Relaxed structures from a DFT study of aniline adsorbed on fluorinated rutile TiO2(110), with 5.2 terminal F and 5.2 bridging F per nm²

They can include metastable forms and reference structures, such as a clean host or a free molecule. Learned potentials proposed many of the starting structures, and made any amorphous part.

A slab (C6F12H19NO72Ti36), relaxed in r2SCAN+rVV10 with the first 54 atoms held:
146
Lattice="10.9719 0 0 3.3121 10.4601 0 0 0 32" pbc="T T F"
H 0.694 0.504 5
H 3.074 2.247 5
H 5.455 3.991 5
H 7.835 5.734 5
H 10.216 7.477 5
H 12.597 9.221 5
H 6.2 1.511 5.433
O 2.484 1.582 5.391
O 4.865 3.325 5.391
H 8.581 3.255 5.433
H 10.962 4.998 5.433
O 7.245 5.068 5.391
H 2.371 6.741 5.433
O 9.626 6.812 5.391
H 4.751 8.485 5.433
O 12.007 8.555 5.391
H 7.132 10.228 5.433
O 3.415 10.299 5.391
O 6.676 0.872 6.001
O 9.057 2.615 6.001
O 11.438 4.358 6.001
O 2.846 6.102 6.001
O 5.227 7.845 6.001
O 7.608 9.588 6.001
Ti 0 0 7.27
Ti 5.486 0 7.27
O 9.032 0.152 7.27
O 4.321 1.591 7.27
Ti 2.381 1.743 7.27
Ti 7.867 1.743 7.27
O 11.413 1.895 7.27
O 6.701 3.335 7.27
Ti 4.761 3.487 7.27
Ti 10.247 3.487 7.27
O 2.821 3.639 7.27
O 9.082 5.078 7.27
Ti 1.656 5.23 7.27
Ti 7.142 5.23 7.27
O 5.202 5.382 7.27
O 11.463 6.821 7.27
Ti 4.037 6.973 7.27
Ti 9.523 6.973 7.27
O 7.583 7.125 7.27
O 2.871 8.565 7.27
Ti 6.417 8.717 7.27
Ti 11.903 8.717 7.27
O 9.963 8.869 7.27
O 5.252 10.308 7.27
O 6.676 0.872 8.538
O 9.057 2.615 8.538
O 11.438 4.358 8.538
O 2.846 6.102 8.538
O 5.227 7.845 8.538
O 7.608 9.588 8.538
O 2.402 1.734 9.293
O 4.785 3.477 9.292
O 7.165 5.221 9.291
O 9.544 6.962 9.292
O 11.925 8.708 9.292
O 3.335 10.45 9.291
O 8.621 0.722 10.533
Ti 6.688 0.856 10.481
O 4.761 1 10.546
O 11.002 2.466 10.534
Ti 9.065 2.603 10.483
O 7.142 2.744 10.548
O 2.41 4.209 10.533
Ti 11.447 4.345 10.482
O 9.522 4.487 10.548
O 4.791 5.952 10.532
Ti 2.856 6.088 10.482
O 11.902 6.23 10.546
O 7.173 7.697 10.534
Ti 5.237 7.829 10.482
O 3.311 7.973 10.547
O 9.553 9.439 10.533
Ti 7.615 9.578 10.48
O 5.692 9.716 10.547
Ti 1.18 0.842 10.567
Ti 3.555 2.58 10.583
Ti 5.931 4.319 10.571
Ti 8.322 6.072 10.553
Ti 10.708 7.819 10.578
Ti 13.084 9.556 10.572
O 2.401 1.732 11.832
O 4.776 3.482 11.833
O 7.16 5.223 11.833
O 9.54 6.968 11.832
O 11.921 8.705 11.83
O 3.326 10.454 11.83
O 6.694 0.855 12.522
O 9.078 2.596 12.522
O 11.462 4.343 12.521
O 2.869 6.083 12.521
O 5.248 7.824 12.516
O 7.63 9.575 12.522
Ti 7.929 1.669 13.707
Ti 10.314 3.409 13.704
Ti 1.714 5.161 13.703
Ti 4.094 6.905 13.707
Ti 6.479 8.639 13.699
Ti 8.858 10.393 13.701
O 9.023 0.159 13.776
O 4.361 1.555 13.812
O 11.421 1.913 13.778
O 6.735 3.292 13.797
O 2.822 3.648 13.796
O 9.124 5.039 13.79
O 5.207 5.397 13.795
O 11.504 6.782 13.801
O 7.584 7.135 13.795
O 2.91 8.525 13.809
O 9.966 8.882 13.791
O 5.289 10.267 13.807
Ti 2.435 1.683 13.904
Ti 4.81 3.432 13.907
Ti 7.198 5.159 13.852
Ti 9.58 6.906 13.867
Ti 11.95 8.662 13.904
Ti 3.371 10.394 13.878
F 6.697 0.855 15.027
F 9.079 2.599 15.023
F 11.455 4.345 15.025
F 2.866 6.081 15.027
F 5.247 7.839 15.014
F 7.63 9.573 15.035
F 10.928 0.063 15.64
F 2.384 1.737 15.672
F 4.767 3.513 15.673
F 7.172 5.207 15.65
F 9.534 6.981 15.653
F 11.908 8.723 15.672
H 7.64 6.504 17.092
H 8.121 8.131 17.28
N 7.43 7.421 17.46
H 5.417 5.736 17.581
C 5.143 6.772 17.741
C 6.149 7.767 17.701
H 3.056 6.382 17.927
C 3.828 7.142 17.925
C 5.797 9.123 17.891
H 6.569 9.884 17.851
C 3.482 8.486 18.083
C 4.478 9.468 18.073
H 0.896 0.051 18.176
H 13.415 8.77 18.191

A slab (C6F12H19NO72Ti36), relaxed in r2SCAN+rVV10 with the first 54 atoms held:
146
Lattice="10.9719 0 0 3.3121 10.4601 0 0 0 32" pbc="T T F"
H 0.694 0.504 5
H 3.074 2.247 5
H 5.455 3.991 5
H 7.835 5.734 5
H 10.216 7.477 5
H 12.597 9.221 5
H 6.2 1.511 5.433
O 2.484 1.582 5.391
O 4.865 3.325 5.391
H 8.581 3.255 5.433
H 10.962 4.998 5.433
O 7.245 5.068 5.391
H 2.371 6.741 5.433
O 9.626 6.812 5.391
H 4.751 8.485 5.433
O 12.007 8.555 5.391
H 7.132 10.228 5.433
O 3.415 10.299 5.391
O 6.676 0.872 6.001
O 9.057 2.615 6.001
O 11.438 4.358 6.001
O 2.846 6.102 6.001
O 5.227 7.845 6.001
O 7.608 9.588 6.001
Ti 0 0 7.27
Ti 5.486 0 7.27
O 9.032 0.152 7.27
O 4.321 1.591 7.27
Ti 2.381 1.743 7.27
Ti 7.867 1.743 7.27
O 11.413 1.895 7.27
O 6.701 3.335 7.27
Ti 4.761 3.487 7.27
Ti 10.247 3.487 7.27
O 2.821 3.639 7.27
O 9.082 5.078 7.27
Ti 1.656 5.23 7.27
Ti 7.142 5.23 7.27
O 5.202 5.382 7.27
O 11.463 6.821 7.27
Ti 4.037 6.973 7.27
Ti 9.523 6.973 7.27
O 7.583 7.125 7.27
O 2.871 8.565 7.27
Ti 6.417 8.717 7.27
Ti 11.903 8.717 7.27
O 9.963 8.869 7.27
O 5.252 10.308 7.27
O 6.676 0.872 8.538
O 9.057 2.615 8.538
O 11.438 4.358 8.538
O 2.846 6.102 8.538
O 5.227 7.845 8.538
O 7.608 9.588 8.538
O 2.406 1.729 9.282
O 4.787 3.473 9.285
O 7.167 5.22 9.281
O 9.542 6.968 9.281
O 11.922 8.712 9.28
O 3.335 10.448 9.282
O 4.76 0.999 10.541
O 11.009 2.468 10.512
Ti 3.562 2.594 10.543
Ti 9.067 2.61 10.473
O 2.412 4.208 10.524
Ti 11.445 4.339 10.503
O 9.528 4.495 10.526
O 4.788 5.947 10.513
Ti 2.859 6.091 10.503
Ti 8.309 6.07 10.55
O 11.903 6.231 10.539
O 7.168 7.697 10.55
Ti 5.23 7.829 10.474
O 3.303 7.971 10.527
O 9.554 9.437 10.522
Ti 13.095 9.575 10.544
O 8.621 0.727 10.55
Ti 1.192 0.843 10.593
Ti 6.672 0.843 10.555
O 7.144 2.741 10.568
Ti 5.941 4.322 10.598
Ti 10.711 7.806 10.556
Ti 7.633 9.583 10.557
O 5.694 9.714 10.569
O 2.403 1.74 11.821
O 4.773 3.471 11.824
O 7.157 5.23 11.81
O 9.547 6.971 11.821
O 11.916 8.704 11.819
O 3.322 10.454 11.807
O 9.142 2.654 12.475
O 11.465 4.336 12.519
O 2.873 6.078 12.52
O 5.182 7.78 12.48
O 6.656 0.81 12.552
O 7.683 9.594 12.558
Ti 7.925 1.676 13.515
Ti 6.474 8.65 13.524
O 9.048 0.168 13.723
O 6.753 3.325 13.717
Ti 1.742 5.124 13.676
O 7.577 7.125 13.733
O 5.258 10.265 13.714
O 11.417 1.91 13.788
Ti 10.324 3.395 13.761
O 2.841 3.63 13.782
O 9.127 5.046 13.806
O 5.197 5.386 13.802
O 11.499 6.786 13.789
Ti 4.112 6.881 13.762
Ti 9.58 6.875 13.84
O 2.904 8.522 13.802
Ti 11.995 8.637 13.823
O 9.955 8.898 13.807
O 4.378 1.522 13.887
Ti 2.466 1.641 13.882
Ti 4.847 3.385 13.901
Ti 7.19 5.189 13.9
Ti 3.346 10.414 13.896
Ti 8.908 10.326 14.145
F 6.846 1.099 15.003
F 9.074 2.602 14.974
F 11.476 4.351 15.027
F 2.851 6.073 15.028
F 5.243 7.835 14.978
F 7.341 9.513 15.021
F 2.337 1.712 15.644
F 9.477 7.034 15.626
F 11.889 8.792 15.62
F 0.008 0.006 15.658
F 4.819 3.491 15.661
F 7.151 5.229 15.662
N 9.331 9.765 16.349
H 10.334 9.578 16.366
H 8.853 8.878 16.482
C 5.629 0.303 17.288
H 6.87 10.17 17.311
H 7.616 1.11 17.456
C 4.295 0.413 17.677
C 6.58 1.209 17.759
C 3.916 1.445 18.522
C 6.188 2.234 18.604
H 2.876 1.538 18.809
C 4.856 2.36 18.982
H 6.925 2.943 18.96
H 4.55 3.17 19.631

A slab (C6F12H19NO72Ti36), relaxed in r2SCAN+rVV10 with the first 54 atoms held:
146
Lattice="10.9719 0 0 3.3121 10.4601 0 0 0 32" pbc="T T F"
H 0.694 0.504 5
H 3.074 2.247 5
H 5.455 3.991 5
H 7.835 5.734 5
H 10.216 7.477 5
H 12.597 9.221 5
H 6.2 1.511 5.433
O 2.484 1.582 5.391
O 4.865 3.325 5.391
H 8.581 3.255 5.433
H 10.962 4.998 5.433
O 7.245 5.068 5.391
H 2.371 6.741 5.433
O 9.626 6.812 5.391
H 4.751 8.485 5.433
O 12.007 8.555 5.391
H 7.132 10.228 5.433
O 3.415 10.299 5.391
O 6.676 0.872 6.001
O 9.057 2.615 6.001
O 11.438 4.358 6.001
O 2.846 6.102 6.001
O 5.227 7.845 6.001
O 7.608 9.588 6.001
Ti 0 0 7.27
Ti 5.486 0 7.27
O 9.032 0.152 7.27
O 4.321 1.591 7.27
Ti 2.381 1.743 7.27
Ti 7.867 1.743 7.27
O 11.413 1.895 7.27
O 6.701 3.335 7.27
Ti 4.761 3.487 7.27
Ti 10.247 3.487 7.27
O 2.821 3.639 7.27
O 9.082 5.078 7.27
Ti 1.656 5.23 7.27
Ti 7.142 5.23 7.27
O 5.202 5.382 7.27
O 11.463 6.821 7.27
Ti 4.037 6.973 7.27
Ti 9.523 6.973 7.27
O 7.583 7.125 7.27
O 2.871 8.565 7.27
Ti 6.417 8.717 7.27
Ti 11.903 8.717 7.27
O 9.963 8.869 7.27
O 5.252 10.308 7.27
O 6.676 0.872 8.538
O 9.057 2.615 8.538
O 11.438 4.358 8.538
O 2.846 6.102 8.538
O 5.227 7.845 8.538
O 7.608 9.588 8.538
O 2.404 1.735 9.29
O 4.781 3.478 9.292
O 7.164 5.22 9.292
O 9.544 6.965 9.291
O 11.925 8.708 9.292
O 3.334 10.453 9.291
O 8.62 0.724 10.535
Ti 6.684 0.854 10.481
O 4.76 1.001 10.547
O 11 2.467 10.536
Ti 9.062 2.602 10.482
O 7.14 2.744 10.546
O 2.409 4.21 10.536
Ti 11.444 4.342 10.483
O 9.52 4.487 10.547
O 4.789 5.953 10.535
Ti 2.853 6.086 10.482
O 11.901 6.23 10.547
O 7.169 7.696 10.534
Ti 5.232 7.831 10.481
O 3.309 7.974 10.546
O 9.551 9.44 10.535
Ti 7.613 9.573 10.481
O 5.69 9.718 10.545
Ti 1.155 0.825 10.571
Ti 3.549 2.576 10.556
Ti 5.932 4.322 10.578
Ti 8.306 6.063 10.576
Ti 10.687 7.804 10.569
Ti 13.063 9.545 10.582
O 2.395 1.742 11.833
O 4.779 3.48 11.834
O 7.153 5.227 11.833
O 9.536 6.968 11.832
O 11.916 8.716 11.834
O 3.329 10.453 11.834
O 6.695 0.862 12.523
O 9.072 2.605 12.524
O 11.449 4.349 12.524
O 2.861 6.094 12.521
O 5.239 7.835 12.521
O 7.619 9.577 12.516
Ti 5.451 0.05 13.698
Ti 7.843 1.789 13.701
Ti 10.219 3.536 13.71
Ti 12.597 5.281 13.704
Ti 4.007 7.02 13.703
Ti 6.392 8.757 13.704
O 9.032 0.171 13.815
O 4.351 1.554 13.786
O 11.404 1.91 13.803
O 6.737 3.302 13.789
O 2.822 3.663 13.791
O 9.111 5.04 13.784
O 5.197 5.398 13.813
O 11.501 6.792 13.78
O 7.577 7.142 13.813
O 2.903 8.532 13.791
O 9.958 8.886 13.809
O 5.291 10.279 13.794
Ti 10.954 0.032 13.907
Ti 2.352 1.784 13.853
Ti 4.736 3.53 13.874
Ti 7.125 5.26 13.909
Ti 9.5 7.016 13.888
Ti 11.881 8.755 13.903
F 6.69 0.865 15.036
F 9.068 2.609 15.029
F 11.452 4.353 15.026
F 2.858 6.095 15.025
F 5.232 7.836 15.021
F 7.626 9.572 15.013
F 2.403 1.769 15.647
F 4.796 3.427 15.658
F 7.175 5.197 15.675
F 9.584 6.914 15.652
F 11.927 8.69 15.67
F 3.363 10.422 15.674
H 3.924 1.789 17.076
H 5.564 1.349 17.286
N 4.594 1.13 17.444
H 2.105 0.286 17.562
C 6.159 9.975 17.726
C 7.533 10.317 17.693
H 4.736 8.405 17.908
C 5.788 8.663 17.914
C 8.505 9.309 17.894
H 9.557 9.568 17.852
C 6.753 7.666 18.082
C 8.109 8.003 18.078
H 6.454 6.632 18.199
H 8.857 7.23 18.189

A slab (C6F12H19NO72Ti36), relaxed in r2SCAN+rVV10 with the first 54 atoms held:
146
Lattice="10.9719 0 0 3.3121 10.4601 0 0 0 32" pbc="T T F"
H 0.694 0.504 5
H 3.074 2.247 5
H 5.455 3.991 5
H 7.835 5.734 5
H 10.216 7.477 5
H 12.597 9.221 5
H 6.2 1.511 5.433
O 2.484 1.582 5.391
O 4.865 3.325 5.391
H 8.581 3.255 5.433
H 10.962 4.998 5.433
O 7.245 5.068 5.391
H 2.371 6.741 5.433
O 9.626 6.812 5.391
H 4.751 8.485 5.433
O 12.007 8.555 5.391
H 7.132 10.228 5.433
O 3.415 10.299 5.391
O 6.676 0.872 6.001
O 9.057 2.615 6.001
O 11.438 4.358 6.001
O 2.846 6.102 6.001
O 5.227 7.845 6.001
O 7.608 9.588 6.001
Ti 0 0 7.27
Ti 5.486 0 7.27
O 9.032 0.152 7.27
O 4.321 1.591 7.27
Ti 2.381 1.743 7.27
Ti 7.867 1.743 7.27
O 11.413 1.895 7.27
O 6.701 3.335 7.27
Ti 4.761 3.487 7.27
Ti 10.247 3.487 7.27
O 2.821 3.639 7.27
O 9.082 5.078 7.27
Ti 1.656 5.23 7.27
Ti 7.142 5.23 7.27
O 5.202 5.382 7.27
O 11.463 6.821 7.27
Ti 4.037 6.973 7.27
Ti 9.523 6.973 7.27
O 7.583 7.125 7.27
O 2.871 8.565 7.27
Ti 6.417 8.717 7.27
Ti 11.903 8.717 7.27
O 9.963 8.869 7.27
O 5.252 10.308 7.27
O 6.676 0.872 8.538
O 9.057 2.615 8.538
O 11.438 4.358 8.538
O 2.846 6.102 8.538
O 5.227 7.845 8.538
O 7.608 9.588 8.538
O 2.404 1.736 9.29
O 4.783 3.477 9.291
O 7.161 5.221 9.294
O 9.546 6.965 9.291
O 11.925 8.708 9.291
O 3.336 10.452 9.291
O 8.621 0.724 10.534
Ti 6.682 0.859 10.482
O 4.76 1 10.548
O 11.002 2.466 10.535
Ti 9.063 2.6 10.482
O 7.14 2.744 10.546
O 2.41 4.21 10.535
Ti 11.444 4.343 10.482
O 9.521 4.487 10.545
O 4.791 5.953 10.535
Ti 2.853 6.088 10.483
O 11.902 6.231 10.547
O 7.17 7.695 10.535
Ti 5.233 7.832 10.482
O 3.311 7.974 10.547
O 9.551 9.439 10.535
Ti 7.615 9.572 10.48
O 5.692 9.717 10.546
Ti 1.159 0.826 10.575
Ti 3.545 2.573 10.561
Ti 5.936 4.327 10.561
Ti 8.312 6.063 10.589
Ti 10.687 7.804 10.566
Ti 13.066 9.547 10.578
O 2.402 1.733 11.833
O 4.777 3.483 11.834
O 7.161 5.218 11.835
O 9.536 6.967 11.832
O 11.921 8.71 11.832
O 3.329 10.454 11.834
O 6.7 0.858 12.517
O 9.076 2.601 12.521
O 11.453 4.347 12.52
O 2.867 6.09 12.524
O 5.247 7.832 12.524
O 7.625 9.571 12.523
Ti 7.932 1.67 13.71
Ti 10.302 3.426 13.7
Ti 1.716 5.159 13.705
Ti 4.094 6.905 13.709
Ti 6.472 8.65 13.703
Ti 8.858 10.397 13.695
O 9.035 0.166 13.793
O 4.362 1.555 13.806
O 11.415 1.91 13.791
O 6.733 3.295 13.814
Ti 4.818 3.428 13.848
O 2.811 3.65 13.769
O 9.119 5.042 13.81
O 5.209 5.403 13.784
O 11.496 6.782 13.801
O 7.579 7.136 13.797
O 2.913 8.529 13.804
O 9.964 8.883 13.789
O 5.291 10.271 13.808
Ti 2.423 1.691 13.873
Ti 7.192 5.176 13.908
Ti 9.572 6.921 13.904
Ti 11.954 8.652 13.89
Ti 3.362 10.401 13.906
F 6.701 0.851 15.015
F 9.082 2.608 15.023
F 11.458 4.344 15.025
F 2.866 6.084 15.026
F 5.246 7.835 15.029
F 7.628 9.574 15.036
F 4.705 3.54 15.638
F 0.004 0.015 15.673
F 2.401 1.754 15.659
F 7.146 5.222 15.677
F 9.519 6.999 15.669
F 11.917 8.708 15.657
H 4.216 2.12 17.07
H 4.08 0.43 17.297
N 4.613 1.271 17.446
H 6.246 3.333 17.529
C 5.938 1.198 17.693
C 6.722 2.377 17.707
C 8.083 2.287 17.896
H 8.681 3.19 17.877
H 9.272 9.503 17.888
C 9.871 10.407 17.914
C 8.697 1.045 18.083
C 11.234 10.342 18.099
H 9.771 0.98 18.2
H 11.71 9.379 18.227

A slab (C6F12H19NO72Ti36), relaxed in r2SCAN+rVV10 with the first 54 atoms held:
146
Lattice="10.9719 0 0 3.3121 10.4601 0 0 0 32" pbc="T T F"
H 0.694 0.504 5
H 3.074 2.247 5
H 5.455 3.991 5
H 7.835 5.734 5
H 10.216 7.477 5
H 12.597 9.221 5
H 6.2 1.511 5.433
O 2.484 1.582 5.391
O 4.865 3.325 5.391
H 8.581 3.255 5.433
H 10.962 4.998 5.433
O 7.245 5.068 5.391
H 2.371 6.741 5.433
O 9.626 6.812 5.391
H 4.751 8.485 5.433
O 12.007 8.555 5.391
H 7.132 10.228 5.433
O 3.415 10.299 5.391
O 6.676 0.872 6.001
O 9.057 2.615 6.001
O 11.438 4.358 6.001
O 2.846 6.102 6.001
O 5.227 7.845 6.001
O 7.608 9.588 6.001
Ti 0 0 7.27
Ti 5.486 0 7.27
O 9.032 0.152 7.27
O 4.321 1.591 7.27
Ti 2.381 1.743 7.27
Ti 7.867 1.743 7.27
O 11.413 1.895 7.27
O 6.701 3.335 7.27
Ti 4.761 3.487 7.27
Ti 10.247 3.487 7.27
O 2.821 3.639 7.27
O 9.082 5.078 7.27
Ti 1.656 5.23 7.27
Ti 7.142 5.23 7.27
O 5.202 5.382 7.27
O 11.463 6.821 7.27
Ti 4.037 6.973 7.27
Ti 9.523 6.973 7.27
O 7.583 7.125 7.27
O 2.871 8.565 7.27
Ti 6.417 8.717 7.27
Ti 11.903 8.717 7.27
O 9.963 8.869 7.27
O 5.252 10.308 7.27
O 6.676 0.872 8.538
O 9.057 2.615 8.538
O 11.438 4.358 8.538
O 2.846 6.102 8.538
O 5.227 7.845 8.538
O 7.608 9.588 8.538
O 2.401 1.735 9.297
O 4.786 3.478 9.296
O 7.165 5.222 9.296
O 9.543 6.962 9.297
O 11.924 8.708 9.296
O 3.335 10.451 9.295
O 8.62 0.723 10.537
Ti 6.684 0.857 10.476
O 4.761 1.001 10.548
O 11.001 2.466 10.537
Ti 9.064 2.601 10.478
O 2.409 4.209 10.536
Ti 11.444 4.345 10.477
O 4.79 5.952 10.535
Ti 2.853 6.086 10.474
O 11.901 6.23 10.548
O 7.173 7.697 10.536
Ti 5.234 7.83 10.472
O 3.31 7.973 10.549
O 9.552 9.44 10.536
Ti 7.614 9.576 10.472
O 5.691 9.717 10.549
Ti 1.166 0.832 10.563
Ti 3.54 2.57 10.59
O 7.141 2.745 10.551
Ti 5.914 4.309 10.57
O 9.521 4.487 10.551
Ti 8.308 6.063 10.554
Ti 10.695 7.81 10.576
Ti 13.069 9.546 10.578
O 2.402 1.733 11.84
O 4.776 3.482 11.84
O 7.162 5.224 11.841
O 9.54 6.97 11.84
O 11.921 8.706 11.836
O 3.326 10.456 11.835
O 6.693 0.858 12.525
O 9.078 2.598 12.525
O 11.461 4.344 12.525
O 2.865 6.082 12.523
O 5.247 7.826 12.515
O 7.632 9.578 12.523
Ti 7.927 1.673 13.707
Ti 10.311 3.412 13.704
Ti 1.71 5.164 13.706
Ti 4.089 6.908 13.697
Ti 6.477 8.646 13.687
Ti 8.857 10.398 13.701
O 9.022 0.16 13.781
O 4.361 1.556 13.819
O 11.422 1.914 13.784
O 6.735 3.294 13.802
O 2.821 3.649 13.804
O 9.123 5.041 13.797
Ti 7.193 5.163 13.846
O 5.207 5.398 13.797
O 11.503 6.784 13.807
O 7.583 7.137 13.799
O 2.91 8.526 13.809
O 9.967 8.884 13.798
O 5.289 10.268 13.809
Ti 2.432 1.686 13.907
Ti 4.807 3.434 13.909
Ti 9.577 6.907 13.864
Ti 11.946 8.665 13.907
Ti 3.367 10.396 13.874
F 6.697 0.857 15.032
F 9.078 2.6 15.027
F 11.454 4.346 15.03
F 2.869 6.087 15.031
F 5.244 7.842 15.011
F 7.63 9.568 15.038
F 10.929 0.06 15.641
F 2.385 1.729 15.679
F 4.767 3.518 15.679
F 7.167 5.21 15.656
F 9.531 6.988 15.657
F 11.917 8.721 15.679
H 7.581 6.481 17.032
H 8.152 8.085 17.205
N 7.422 7.415 17.392
H 5.343 5.826 17.565
C 5.119 6.874 17.727
C 6.174 7.823 17.665
C 5.894 9.2 17.849
H 6.703 9.919 17.785
H 3.018 6.593 17.929
C 3.829 7.31 17.919
C 4.598 9.61 18.036
H 1.065 0.206 18.121
C 3.554 8.674 18.063
H 13.503 9.012 18.166
